Relaxed structures from a DFT study of iPrOH adsorbed on TiN(111), with a full layer of O in the places of the next N, and H on one O in three

They can include metastable forms and reference structures, such as a clean host or a free molecule. Learned potentials proposed many of the starting structures, and made any amorphous part.

A slab (C3H12N36O25Ti48), relaxed in r2SCAN+rVV10 with the first 48 atoms held:
124
Lattice="10.3475 0 0 -5.1737 8.9612 0 0 0 31" pbc="T T F"
O 1.725 0 5
O 6.898 0 5
O -0.862 1.494 5
O 4.311 1.494 5
O 1.725 2.987 5
O 6.898 2.987 5
O -0.862 4.481 5
O 4.311 4.481 5
O -3.449 5.974 5
O 1.725 5.974 5
O -0.862 7.468 5
O 4.311 7.468 5
Ti 3.449 0 5.95
Ti 8.623 0 5.95
Ti 0.862 1.494 5.95
Ti 6.036 1.494 5.95
Ti -1.725 2.987 5.95
Ti 3.449 2.987 5.95
Ti 0.862 4.481 5.95
Ti 6.036 4.481 5.95
Ti -1.725 5.974 5.95
Ti 3.449 5.974 5.95
Ti -4.311 7.468 5.95
Ti 0.862 7.468 5.95
N 0 0 7.17
N 5.174 0 7.17
N 2.587 1.494 7.17
N 7.761 1.494 7.17
N 0 2.987 7.17
N 5.174 2.987 7.17
N -2.587 4.481 7.17
N 2.587 4.481 7.17
N 0 5.974 7.17
N 5.174 5.974 7.17
N -2.587 7.468 7.17
N 2.587 7.468 7.17
Ti 1.725 0 8.389
Ti 6.898 0 8.389
Ti -0.862 1.494 8.389
Ti 4.311 1.494 8.389
Ti 1.725 2.987 8.389
Ti 6.898 2.987 8.389
Ti -0.862 4.481 8.389
Ti 4.311 4.481 8.389
Ti -3.449 5.974 8.389
Ti 1.725 5.974 8.389
Ti -0.862 7.468 8.389
Ti 4.311 7.468 8.389
N 0.861 1.497 9.616
N 6.034 1.497 9.617
N -1.719 2.987 9.615
N 3.454 2.987 9.617
N 0.861 4.476 9.613
N 6.034 4.477 9.613
N -1.727 5.978 9.615
N 3.447 5.979 9.616
N -4.308 7.469 9.615
N 0.866 7.469 9.616
N -1.726 8.959 9.614
N 3.447 8.959 9.615
Ti 5.174 -0.001 10.841
Ti 2.587 1.492 10.841
Ti 7.759 1.496 10.842
Ti 2.588 4.479 10.839
Ti 7.762 4.474 10.834
Ti -0.002 5.971 10.836
Ti 5.171 5.972 10.836
Ti 5.174 8.958 10.839
Ti 0.001 2.989 10.858
Ti 5.177 2.993 10.859
Ti -2.586 7.471 10.856
Ti 2.586 7.472 10.855
N -0.858 1.503 12.069
N 4.314 1.497 12.075
N 1.712 2.988 12.069
N 6.886 2.988 12.072
N -0.855 4.467 12.067
N 4.317 4.469 12.069
N -3.449 5.982 12.06
N 1.731 5.984 12.067
N -0.872 7.475 12.064
N 4.301 7.468 12.071
N -3.441 8.95 12.072
N 1.732 8.952 12.07
Ti 0.903 1.426 13.249
Ti 3.368 2.989 13.25
Ti 6.075 4.551 13.249
Ti -1.684 5.927 13.221
Ti 0.783 7.468 13.247
Ti 3.481 0.059 13.284
Ti 8.662 0.075 13.257
Ti 6.076 1.424 13.252
Ti 8.542 2.994 13.252
Ti 0.904 4.552 13.252
Ti 3.498 5.906 13.252
Ti 5.968 7.476 13.263
O 10.342 -0.001 14.269
O 2.586 1.495 14.273
O 7.76 1.494 14.275
O -2.588 4.489 14.299
O 2.583 4.481 14.271
O -0.003 5.974 14.267
O 5.179 5.971 14.27
O 0.001 8.956 14.276
O 0 2.985 14.384
O 5.171 2.986 14.385
O -2.592 7.458 14.36
O 2.587 7.465 14.383
H 0.005 2.964 15.347
H 5.154 2.983 15.347
H -2.607 7.177 15.323
H 2.597 7.461 15.346
H -2.65 5.329 16.003
H -0.202 4.985 16.386
H -0.356 7.48 16.539
O -2.678 6.124 16.569
H -1.318 3.947 17.322
C -0.732 4.871 17.334
C -0.867 7.382 17.5
C -1.629 6.073 17.558
H -1.549 8.227 17.613
H 0.003 4.792 18.137
H -0.127 7.431 18.301
H -2.126 5.981 18.531

A slab (C3H12N36O25Ti48), relaxed in r2SCAN+rVV10 with the first 48 atoms held:
124
Lattice="10.3475 0 0 -5.1737 8.9612 0 0 0 31" pbc="T T F"
O 1.725 0 5
O 6.898 0 5
O -0.862 1.494 5
O 4.311 1.494 5
O 1.725 2.987 5
O 6.898 2.987 5
O -0.862 4.481 5
O 4.311 4.481 5
O -3.449 5.974 5
O 1.725 5.974 5
O -0.862 7.468 5
O 4.311 7.468 5
Ti 3.449 0 5.95
Ti 8.623 0 5.95
Ti 0.862 1.494 5.95
Ti 6.036 1.494 5.95
Ti -1.725 2.987 5.95
Ti 3.449 2.987 5.95
Ti 0.862 4.481 5.95
Ti 6.036 4.481 5.95
Ti -1.725 5.974 5.95
Ti 3.449 5.974 5.95
Ti -4.311 7.468 5.95
Ti 0.862 7.468 5.95
N 0 0 7.17
N 5.174 0 7.17
N 2.587 1.494 7.17
N 7.761 1.494 7.17
N 0 2.987 7.17
N 5.174 2.987 7.17
N -2.587 4.481 7.17
N 2.587 4.481 7.17
N 0 5.974 7.17
N 5.174 5.974 7.17
N -2.587 7.468 7.17
N 2.587 7.468 7.17
Ti 1.725 0 8.389
Ti 6.898 0 8.389
Ti -0.862 1.494 8.389
Ti 4.311 1.494 8.389
Ti 1.725 2.987 8.389
Ti 6.898 2.987 8.389
Ti -0.862 4.481 8.389
Ti 4.311 4.481 8.389
Ti -3.449 5.974 8.389
Ti 1.725 5.974 8.389
Ti -0.862 7.468 8.389
Ti 4.311 7.468 8.389
N 0.861 1.498 9.616
N 6.034 1.497 9.617
N -1.721 2.988 9.616
N 3.454 2.986 9.615
N 0.861 4.478 9.614
N 6.034 4.476 9.613
N -1.725 5.978 9.617
N 3.448 5.978 9.615
N -4.307 7.468 9.615
N 0.866 7.468 9.616
N -1.726 8.957 9.615
N 3.447 8.959 9.612
Ti 0.002 0 10.836
Ti 2.587 1.492 10.838
Ti 7.762 1.492 10.839
Ti 2.59 4.479 10.837
Ti 7.758 4.481 10.842
Ti 0 5.973 10.84
Ti 5.177 5.971 10.835
Ti 0.001 8.959 10.841
Ti 0 2.992 10.855
Ti 5.174 2.989 10.858
Ti -2.59 7.47 10.857
Ti 2.587 7.47 10.856
N -0.859 1.501 12.069
N 4.315 1.503 12.07
N 1.711 2.987 12.069
N 6.885 2.988 12.071
N -0.856 4.468 12.071
N 4.32 4.468 12.068
N -3.445 5.982 12.069
N 1.722 5.984 12.064
N -0.869 7.468 12.075
N 4.302 7.47 12.059
N 1.729 8.948 12.071
N -3.441 8.952 12.068
Ti 0.897 1.42 13.248
Ti -1.684 5.906 13.249
Ti 3.472 5.915 13.225
Ti 5.959 7.468 13.238
Ti 3.489 0.072 13.258
Ti 8.65 0.06 13.259
Ti 6.077 1.425 13.251
Ti 3.366 2.989 13.252
Ti 8.54 2.99 13.252
Ti 0.906 4.553 13.26
Ti 6.071 4.554 13.259
Ti 0.797 7.47 13.279
O 5.168 0 14.274
O 2.582 1.49 14.272
O 7.762 1.493 14.271
O 2.588 4.479 14.264
O 7.756 4.48 14.274
O -0.004 5.968 14.273
O 5.165 5.979 14.299
O 5.167 8.956 14.271
O -0.002 2.985 14.385
O 5.169 2.985 14.386
O -2.589 7.465 14.383
O 2.594 7.464 14.362
H 0.005 2.994 15.347
H 5.16 2.969 15.348
H 2.839 7.336 15.325
H -2.583 7.457 15.346
H 4.474 6.447 15.997
H -4.354 8.394 16.419
H 8.924 0.535 16.534
O 3.768 6.8 16.571
H 6.319 6.898 17.347
C -4.534 7.868 17.36
C 8.741 0.043 17.492
C 4.32 7.69 17.562
H 2.493 8.835 17.59
H -4.109 8.457 18.174
H 9.057 0.709 18.298
H 4.14 7.217 18.535

A slab (C3H12N36O25Ti48), relaxed in r2SCAN+rVV10 with the first 48 atoms held:
124
Lattice="10.3475 0 0 -5.1737 8.9612 0 0 0 31" pbc="T T F"
O 1.725 0 5
O 6.898 0 5
O -0.862 1.494 5
O 4.311 1.494 5
O 1.725 2.987 5
O 6.898 2.987 5
O -0.862 4.481 5
O 4.311 4.481 5
O -3.449 5.974 5
O 1.725 5.974 5
O -0.862 7.468 5
O 4.311 7.468 5
Ti 3.449 0 5.95
Ti 8.623 0 5.95
Ti 0.862 1.494 5.95
Ti 6.036 1.494 5.95
Ti -1.725 2.987 5.95
Ti 3.449 2.987 5.95
Ti 0.862 4.481 5.95
Ti 6.036 4.481 5.95
Ti -1.725 5.974 5.95
Ti 3.449 5.974 5.95
Ti -4.311 7.468 5.95
Ti 0.862 7.468 5.95
N 0 0 7.17
N 5.174 0 7.17
N 2.587 1.494 7.17
N 7.761 1.494 7.17
N 0 2.987 7.17
N 5.174 2.987 7.17
N -2.587 4.481 7.17
N 2.587 4.481 7.17
N 0 5.974 7.17
N 5.174 5.974 7.17
N -2.587 7.468 7.17
N 2.587 7.468 7.17
Ti 1.725 0 8.389
Ti 6.898 0 8.389
Ti -0.862 1.494 8.389
Ti 4.311 1.494 8.389
Ti 1.725 2.987 8.389
Ti 6.898 2.987 8.389
Ti -0.862 4.481 8.389
Ti 4.311 4.481 8.389
Ti -3.449 5.974 8.389
Ti 1.725 5.974 8.389
Ti -0.862 7.468 8.389
Ti 4.311 7.468 8.389
N 0.861 1.498 9.615
N 6.035 1.497 9.617
N -1.721 2.988 9.617
N 3.454 2.988 9.616
N 0.859 4.477 9.615
N 6.034 4.478 9.614
N -1.726 5.978 9.616
N 3.446 5.978 9.615
N -4.308 7.469 9.614
N 0.866 7.468 9.617
N -1.726 8.958 9.613
N 3.446 8.957 9.613
Ti 5.172 0.001 10.839
Ti 10.343 0.001 10.835
Ti 2.586 1.495 10.836
Ti 7.763 1.492 10.842
Ti 2.585 4.48 10.838
Ti 7.759 4.48 10.841
Ti -0.002 5.974 10.841
Ti 5.171 5.976 10.837
Ti 0.003 2.985 10.857
Ti 5.178 2.99 10.855
Ti -2.585 7.469 10.856
Ti 2.588 7.469 10.858
N -0.858 1.501 12.069
N 4.317 1.5 12.069
N 1.712 2.989 12.068
N 6.885 2.987 12.071
N -0.859 4.475 12.075
N 4.318 4.469 12.069
N -3.439 5.977 12.064
N 1.73 5.982 12.07
N -0.875 7.465 12.071
N 4.296 7.468 12.068
N 1.732 8.95 12.071
N -3.443 8.954 12.06
Ti 0.901 1.427 13.238
Ti 3.368 2.981 13.248
Ti 8.543 2.988 13.249
Ti 5.973 7.458 13.225
Ti 3.487 0.054 13.259
Ti 8.669 0.067 13.259
Ti 6.08 1.424 13.252
Ti 0.905 4.551 13.258
Ti 6.077 4.554 13.26
Ti -1.69 5.919 13.279
Ti 3.492 5.903 13.252
Ti 0.782 7.469 13.251
O 5.172 0.001 14.271
O 2.586 1.485 14.271
O 7.762 1.489 14.274
O 2.586 4.474 14.272
O 7.757 4.474 14.272
O 0.002 5.969 14.274
O 5.171 5.974 14.264
O -5.164 8.956 14.299
O -0.001 2.984 14.383
O 5.172 2.985 14.385
O -2.593 7.472 14.362
O 2.587 7.463 14.386
H -0.011 2.984 15.346
H 5.177 2.995 15.347
H 2.578 7.447 15.348
H -2.823 7.623 15.325
H -4.407 8.598 15.998
H 1.685 1.931 16.419
H 3.765 0.546 16.532
O -3.747 8.166 16.572
H 0.228 1.459 17.346
C 1.321 1.51 17.36
C 3.434 0.141 17.491
C 1.919 0.13 17.562
H -1.346 8.089 17.59
H 1.615 2.175 18.174
H 3.85 0.75 18.296
H -3.572 8.698 18.535

A slab (C3H12N36O25Ti48), relaxed in r2SCAN+rVV10 with the first 48 atoms held:
124
Lattice="10.3475 0 0 -5.1737 8.9612 0 0 0 31" pbc="T T F"
O 1.725 0 5
O 6.898 0 5
O -0.862 1.494 5
O 4.311 1.494 5
O 1.725 2.987 5
O 6.898 2.987 5
O -0.862 4.481 5
O 4.311 4.481 5
O -3.449 5.974 5
O 1.725 5.974 5
O -0.862 7.468 5
O 4.311 7.468 5
Ti 3.449 0 5.95
Ti 8.623 0 5.95
Ti 0.862 1.494 5.95
Ti 6.036 1.494 5.95
Ti -1.725 2.987 5.95
Ti 3.449 2.987 5.95
Ti 0.862 4.481 5.95
Ti 6.036 4.481 5.95
Ti -1.725 5.974 5.95
Ti 3.449 5.974 5.95
Ti -4.311 7.468 5.95
Ti 0.862 7.468 5.95
N 0 0 7.17
N 5.174 0 7.17
N 2.587 1.494 7.17
N 7.761 1.494 7.17
N 0 2.987 7.17
N 5.174 2.987 7.17
N -2.587 4.481 7.17
N 2.587 4.481 7.17
N 0 5.974 7.17
N 5.174 5.974 7.17
N -2.587 7.468 7.17
N 2.587 7.468 7.17
Ti 1.725 0 8.389
Ti 6.898 0 8.389
Ti -0.862 1.494 8.389
Ti 4.311 1.494 8.389
Ti 1.725 2.987 8.389
Ti 6.898 2.987 8.389
Ti -0.862 4.481 8.389
Ti 4.311 4.481 8.389
Ti -3.449 5.974 8.389
Ti 1.725 5.974 8.389
Ti -0.862 7.468 8.389
Ti 4.311 7.468 8.389
N 0.861 1.497 9.616
N 6.034 1.498 9.617
N -1.72 2.988 9.616
N 3.453 2.987 9.617
N 0.861 4.477 9.615
N 6.034 4.478 9.613
N -1.726 5.978 9.615
N 3.446 5.978 9.615
N -4.308 7.468 9.615
N 0.866 7.468 9.617
N -1.726 8.958 9.613
N 3.446 8.958 9.613
Ti 5.172 0 10.84
Ti 2.586 1.493 10.841
Ti 7.759 1.494 10.839
Ti 2.589 4.48 10.842
Ti 7.76 4.477 10.836
Ti -0.003 5.973 10.839
Ti 5.167 5.972 10.834
Ti 5.172 8.958 10.836
Ti 0.004 2.988 10.855
Ti 5.177 2.993 10.859
Ti -2.585 7.47 10.855
Ti 2.588 7.469 10.858
N -0.858 1.504 12.068
N 4.313 1.497 12.074
N 1.712 2.989 12.071
N 6.886 2.986 12.069
N -0.857 4.472 12.072
N 4.318 4.47 12.071
N -3.443 5.978 12.06
N 1.731 5.983 12.069
N -0.876 7.469 12.071
N 4.296 7.467 12.067
N -3.438 8.956 12.063
N 1.732 8.951 12.069
Ti 0.902 1.424 13.249
Ti 6.078 1.424 13.25
Ti 6.077 4.548 13.248
Ti 0.784 7.469 13.248
Ti 5.975 7.478 13.22
Ti 3.485 0.055 13.283
Ti 8.666 0.072 13.256
Ti 3.369 2.985 13.251
Ti 8.54 2.996 13.252
Ti 0.908 4.552 13.258
Ti -1.684 5.92 13.265
Ti 3.496 5.907 13.252
O 5.176 0 14.272
O 2.583 1.49 14.277
O 7.762 1.491 14.271
O 2.588 4.479 14.275
O 7.754 4.485 14.273
O 0.002 5.969 14.269
O 5.183 5.974 14.299
O 5.175 8.957 14.267
O -0.002 2.985 14.384
O 5.174 2.983 14.385
O -2.592 7.46 14.358
O 2.586 7.466 14.387
H -0.007 2.988 15.346
H 5.177 2.965 15.347
H -2.848 7.32 15.322
H 2.547 7.462 15.348
H 5.994 6.292 15.988
H 5.057 8.181 16.525
H 2.001 0.431 16.636
O -3.749 6.805 16.558
C 5.818 7.823 17.228
C 1.587 0 17.55
H 1.061 0.786 18.094
H 4.518 6.383 18.181
H -2.765 8.602 18.175
C 5.16 7.224 18.455
H 4.545 7.969 18.965
H 5.918 6.861 19.152

A slab (C3H12N36O25Ti48), relaxed in rev-vdW-DF2 with the first 48 atoms held:
124
Lattice="10.362 0 0 -5.181 8.9737 0 0 0 31.0434" pbc="T T F"
O 1.727 0 5.007
O 6.908 0 5.007
O -0.863 1.496 5.007
O 4.317 1.496 5.007
O 1.727 2.991 5.007
O 6.908 2.991 5.007
O -0.863 4.487 5.007
O 4.317 4.487 5.007
O -3.454 5.982 5.007
O 1.727 5.982 5.007
O -0.863 7.479 5.007
O 4.317 7.479 5.007
Ti 3.454 0 5.958
Ti 8.635 0 5.958
Ti 0.863 1.496 5.958
Ti 6.045 1.496 5.958
Ti -1.727 2.991 5.958
Ti 3.454 2.991 5.958
Ti 0.863 4.487 5.958
Ti 6.045 4.487 5.958
Ti -1.727 5.982 5.958
Ti 3.454 5.982 5.958
Ti -4.317 7.479 5.958
Ti 0.863 7.479 5.958
N 0 0 7.18
N 5.181 0 7.18
N 2.591 1.496 7.18
N 7.772 1.496 7.18
N 0 2.991 7.18
N 5.181 2.991 7.18
N -2.591 4.487 7.18
N 2.591 4.487 7.18
N 0 5.982 7.18
N 5.181 5.982 7.18
N -2.591 7.479 7.18
N 2.591 7.479 7.18
Ti 1.727 0 8.401
Ti 6.908 0 8.401
Ti -0.863 1.496 8.401
Ti 4.317 1.496 8.401
Ti 1.727 2.991 8.401
Ti 6.908 2.991 8.401
Ti -0.863 4.487 8.401
Ti 4.317 4.487 8.401
Ti -3.454 5.982 8.401
Ti 1.727 5.982 8.401
Ti -0.863 7.479 8.401
Ti 4.317 7.479 8.401
N 0.863 1.499 9.63
N 6.043 1.5 9.63
N -1.722 2.991 9.628
N 3.459 2.992 9.63
N 0.862 4.483 9.626
N 6.043 4.484 9.627
N -1.729 5.986 9.628
N 3.452 5.987 9.629
N -4.314 7.479 9.628
N 0.867 7.479 9.629
N -1.729 8.971 9.627
N 3.452 8.972 9.628
Ti 7.773 4.481 10.85
Ti -0.001 5.98 10.85
Ti 5.181 0.001 10.856
Ti 2.591 1.495 10.855
Ti 7.771 1.498 10.857
Ti 0.001 2.993 10.872
Ti 5.185 2.997 10.874
Ti 2.591 4.487 10.853
Ti 5.178 5.981 10.851
Ti -2.59 7.481 10.87
Ti 2.59 7.483 10.87
Ti -5.181 8.972 10.853
N -0.859 1.506 12.084
N 4.32 1.5 12.089
N 1.715 2.992 12.084
N 6.896 2.992 12.087
N -0.856 4.474 12.081
N 4.323 4.476 12.084
N -3.454 5.99 12.074
N 1.734 5.992 12.081
N -0.873 7.486 12.078
N 4.307 7.479 12.086
N -3.446 8.963 12.086
N 1.735 8.965 12.085
Ti -1.688 5.936 13.237
Ti 3.485 0.058 13.301
Ti 8.674 0.075 13.274
Ti 0.903 1.428 13.266
Ti 6.083 1.427 13.269
Ti 3.374 2.993 13.267
Ti 8.555 2.999 13.27
Ti 0.904 4.559 13.268
Ti 6.084 4.557 13.267
Ti 3.502 5.915 13.269
Ti 0.784 7.478 13.265
Ti 5.978 7.486 13.278
O 10.357 0 14.295
O 2.589 1.498 14.3
O 7.771 1.497 14.302
O -2.591 4.498 14.327
O 2.587 4.488 14.297
O -0.004 5.982 14.292
O 5.185 5.98 14.296
O 0.001 8.968 14.303
O 0 2.99 14.409
O 5.178 2.991 14.41
O -2.596 7.469 14.384
O 2.59 7.476 14.408
H 0.01 2.97 15.381
H 5.162 2.989 15.383
H -2.611 7.187 15.36
H 2.603 7.473 15.381
H -2.64 5.338 16.056
H -0.148 5.079 16.469
O -2.678 6.152 16.614
H -0.387 7.599 16.633
H -1.252 4.004 17.403
C -0.693 4.954 17.417
C -1.637 6.13 17.625
C -0.918 7.47 17.589
H -1.636 8.296 17.698
H 0.036 4.903 18.238
H -0.191 7.538 18.412
H -2.152 6.017 18.597

A slab (C3H12N36O25Ti48), relaxed in vdW-DF2 with the first 48 atoms held:
124
Lattice="10.6041 0 0 -5.3021 9.1834 0 0 0 31.7688" pbc="T T F"
O 1.768 0 5.124
O 7.069 0 5.124
O -0.883 1.531 5.124
O 4.418 1.531 5.124
O 1.768 3.061 5.124
O 7.069 3.061 5.124
O -0.883 4.592 5.124
O 4.418 4.592 5.124
O -3.535 6.122 5.124
O 1.768 6.122 5.124
O -0.883 7.653 5.124
O 4.418 7.653 5.124
Ti 3.534 0 6.098
Ti 8.837 0 6.098
Ti 0.883 1.531 6.098
Ti 6.186 1.531 6.098
Ti -1.768 3.061 6.098
Ti 3.534 3.061 6.098
Ti 0.883 4.592 6.098
Ti 6.186 4.592 6.098
Ti -1.768 6.122 6.098
Ti 3.534 6.122 6.098
Ti -4.418 7.653 6.098
Ti 0.883 7.653 6.098
N 0 0 7.348
N 5.302 0 7.348
N 2.651 1.531 7.348
N 7.953 1.531 7.348
N 0 3.061 7.348
N 5.302 3.061 7.348
N -2.651 4.592 7.348
N 2.651 4.592 7.348
N 0 6.122 7.348
N 5.302 6.122 7.348
N -2.651 7.653 7.348
N 2.651 7.653 7.348
Ti 1.768 0 8.597
Ti 7.069 0 8.597
Ti -0.883 1.531 8.597
Ti 4.418 1.531 8.597
Ti 1.768 3.061 8.597
Ti 7.069 3.061 8.597
Ti -0.883 4.592 8.597
Ti 4.418 4.592 8.597
Ti -3.535 6.122 8.597
Ti 1.768 6.122 8.597
Ti -0.883 7.653 8.597
Ti 4.418 7.653 8.597
N 0.882 4.587 9.85
N 0.883 1.535 9.853
N 6.183 1.535 9.854
N -1.762 3.061 9.851
N 3.54 3.062 9.853
N 6.183 4.588 9.85
N -1.77 6.127 9.851
N 3.533 6.128 9.853
N -4.414 7.654 9.851
N 0.888 7.654 9.852
N -1.77 9.18 9.851
N 3.532 9.18 9.852
Ti 5.302 0 11.101
Ti 2.652 1.53 11.101
Ti 7.952 1.533 11.102
Ti 0.001 3.064 11.132
Ti 5.306 3.068 11.133
Ti 2.651 4.591 11.097
Ti 7.955 4.586 11.094
Ti -0.001 6.119 11.094
Ti 5.3 6.121 11.097
Ti -2.65 7.657 11.131
Ti 2.65 7.658 11.13
Ti 5.302 9.18 11.098
N -0.88 1.539 12.366
N 4.42 1.534 12.37
N 1.757 3.062 12.365
N 7.059 3.063 12.369
N -0.878 4.58 12.363
N 4.423 4.583 12.366
N -3.535 6.128 12.357
N 1.773 6.13 12.362
N -0.892 7.659 12.36
N 4.409 7.654 12.367
N -3.528 9.175 12.368
N 1.774 9.176 12.367
Ti -1.723 6.063 13.55
Ti 3.573 0.074 13.613
Ti 8.882 0.087 13.587
Ti 0.929 1.454 13.577
Ti 6.23 1.451 13.58
Ti 3.442 3.064 13.579
Ti 8.742 3.071 13.584
Ti 0.932 4.676 13.582
Ti 6.234 4.674 13.582
Ti 3.589 6.045 13.58
Ti 0.791 7.653 13.577
Ti 6.103 7.662 13.591
O 10.599 0 14.605
O 2.65 1.533 14.609
O 7.952 1.532 14.611
O -2.652 4.601 14.632
O 2.647 4.593 14.607
O -0.002 6.122 14.601
O 5.306 6.12 14.605
O 0 9.178 14.613
O 0 3.062 14.724
O 5.299 3.062 14.724
O -2.656 7.647 14.696
O 2.651 7.652 14.722
H 0.01 3.044 15.694
H 5.286 3.058 15.694
H -2.658 7.429 15.667
H 2.661 7.649 15.692
H -2.686 5.498 16.564
H -0.11 5.282 16.883
O -2.675 6.336 17.065
H -0.398 7.832 17.082
H -1.169 4.196 17.827
C -0.631 5.15 17.834
C -0.91 7.683 18.036
C -1.598 6.315 18.076
H -1.646 8.482 18.161
H 0.109 5.107 18.637
H -0.18 7.763 18.846
H -2.093 6.182 19.044
